Relaxed structures: I4/mmm HfH2(112) on P42/mnm MoO2(001)

3 cells of HfH2(112) on 2 of MoO2(001), with [1-10] along [100]; the film is strained by +0.7% and +0.6% in the plane and −0.7% along its normal. The learned potential PET-MAD placed the film on the substrate, for up to three pairs of terminations. DFT then relaxed up to 6 Å on each side of the interface, with the rest of the substrate held and the rest of the film rigid, and the same atoms of each slab alone.

The interface (42 H, 21 Hf, 18 Mo and 36 O atoms), relaxed in r2SCAN+rVV10:
117
Lattice="4.912 0 0 0 9.8239 0 0 0 35.84" pbc="T T F"
O 1.306 1.305 6.761
O 3.607 3.607 6.753
O 1.306 6.217 6.761
O 3.607 8.519 6.753
Mo 4.91 4.91 7.006
Mo 4.91 9.822 7.006
Mo 2.455 2.452 8.114
Mo 2.455 7.364 8.114
O 3.824 1.087 8.161
O 1.086 3.823 8.156
O 3.824 5.999 8.161
O 1.086 8.735 8.156
O 1.378 1.375 9.443
O 3.535 3.534 9.442
Mo 0 4.91 9.45
O 1.378 6.287 9.443
O 3.535 8.447 9.442
Mo 0 9.822 9.45
Mo 2.457 2.454 10.677
Mo 2.457 7.365 10.677
O 3.851 1.058 10.857
O 1.057 3.852 10.855
O 3.851 5.97 10.857
O 1.057 8.764 10.855
Mo 0 0 12.264
O 1.382 1.382 12.264
O 3.53 3.53 12.264
Mo 0 4.912 12.264
O 1.382 6.294 12.264
O 3.53 8.442 12.264
O 3.839 1.091 13.571
O 1.077 3.815 13.575
O 3.834 6.008 13.576
O 1.073 8.733 13.571
Mo 2.452 2.455 13.655
Mo 2.459 7.37 13.654
Mo 4.911 0 14.807
Mo 0 4.911 14.834
O 3.548 3.557 14.894
O 1.363 6.266 14.893
O 1.402 1.318 14.951
O 3.51 8.505 14.951
Mo 2.502 2.456 16.13
Mo 2.408 7.367 16.127
O 3.978 1.073 16.322
O 1.043 3.877 16.285
O 3.867 5.947 16.287
O 0.935 8.75 16.322
O 3.52 3.486 17.555
O 1.386 6.336 17.552
O 1.687 1.493 17.785
O 3.227 8.326 17.781
Mo 4.907 4.912 17.934
Mo 0.003 9.821 17.87
H 0.95 8.456 19.047
H 3.961 1.366 19.051
Hf 2.506 6.72 19.143
Hf 2.456 9.818 19.147
Hf 2.42 3.09 19.159
H 1.285 4.744 19.253
H 3.63 5.069 19.262
H 1.552 1.592 19.928
H 3.357 8.227 19.927
H 3.648 3.266 20.849
Hf 0.002 4.927 20.809
H 1.276 6.606 20.843
Hf 4.875 1.59 20.895
H 1.203 3.289 20.939
H 3.721 6.578 20.945
Hf 0.04 8.249 20.89
H 3.624 0.052 20.963
H 1.28 9.806 20.97
H 1.23 1.735 22.525
H 3.657 1.744 22.541
H 1.22 5.002 22.496
H 3.699 4.996 22.497
H 1.262 8.262 22.541
H 3.684 8.265 22.523
Hf 2.46 0.073 22.592
Hf 2.45 3.373 22.552
Hf 2.461 6.595 22.563
H 1.224 0.214 24.154
H 3.692 0.215 24.154
Hf 0.002 1.852 24.154
H 1.224 3.489 24.154
H 3.692 3.49 24.154
Hf 0.002 5.126 24.154
H 1.224 6.764 24.154
H 3.692 6.764 24.154
Hf 0.002 8.401 24.154
Hf 2.459 0.354 25.728
Hf 2.459 3.629 25.728
Hf 2.459 6.904 25.728
H 1.206 1.983 25.769
H 3.713 1.982 25.77
H 1.206 5.258 25.769
H 3.713 5.257 25.77
H 1.206 8.532 25.769
H 3.713 8.531 25.77
H 1.139 0.449 27.286
H 3.784 0.447 27.285
H 1.139 3.723 27.286
H 3.784 3.721 27.285
H 1.139 6.998 27.286
H 3.784 6.996 27.285
Hf 0.006 2.079 27.458
Hf 0.006 5.354 27.458
Hf 0.006 8.629 27.458
Hf 2.461 0.543 28.664
Hf 2.461 3.817 28.664
Hf 2.461 7.092 28.664
H 1.275 2.165 29.086
H 3.654 2.16 29.087
H 1.275 5.439 29.086
H 3.654 5.435 29.087
H 1.275 8.714 29.086
H 3.654 8.71 29.087

The strained slab of I4/mmm HfH2(112) alone (42 H and 21 Hf atoms), relaxed in r2SCAN+rVV10:
63
Lattice="4.912 0 0 0 9.8239 0 0 0 23.04" pbc="T T F"
H 1.277 1.487 6.593
H 3.615 1.488 6.593
H 1.277 4.762 6.593
H 3.615 4.762 6.593
H 1.277 8.037 6.593
H 3.615 8.037 6.593
Hf 2.446 3.109 6.945
Hf 2.446 6.383 6.945
Hf 2.446 9.658 6.946
Hf 4.901 1.563 8.191
Hf 4.901 4.838 8.191
Hf 4.901 8.112 8.191
H 1.16 3.202 8.359
H 3.731 3.202 8.36
H 1.16 6.477 8.359
H 3.731 6.477 8.36
H 1.16 9.752 8.359
H 3.731 9.752 8.36
Hf 2.445 0.055 9.937
H 1.185 1.683 9.904
H 3.704 1.683 9.904
Hf 2.445 3.33 9.937
H 1.185 4.958 9.904
H 3.704 4.958 9.904
Hf 2.445 6.604 9.937
H 1.185 8.232 9.904
H 3.704 8.232 9.904
H 1.21 0.156 11.528
H 3.678 0.157 11.528
Hf 4.9 1.793 11.528
H 1.21 3.43 11.528
H 3.678 3.431 11.528
Hf 4.9 5.068 11.528
H 1.21 6.705 11.528
H 3.678 6.706 11.528
Hf 4.9 8.343 11.528
Hf 2.445 0.296 13.101
H 1.192 1.925 13.142
H 3.699 1.924 13.144
Hf 2.445 3.571 13.101
H 1.192 5.199 13.142
H 3.699 5.198 13.144
Hf 2.445 6.845 13.101
H 1.192 8.474 13.142
H 3.699 8.473 13.144
H 1.125 0.39 14.659
H 3.77 0.388 14.659
H 1.125 3.665 14.659
H 3.77 3.663 14.659
H 1.125 6.939 14.659
H 3.77 6.938 14.659
Hf 4.904 2.021 14.832
Hf 4.904 5.295 14.832
Hf 4.904 8.57 14.832
Hf 2.447 0.484 16.038
Hf 2.447 3.759 16.038
Hf 2.447 7.034 16.038
H 1.261 2.106 16.459
H 3.64 2.102 16.46
H 1.261 5.381 16.459
H 3.64 5.377 16.46
H 1.261 8.655 16.459
H 3.64 8.651 16.46
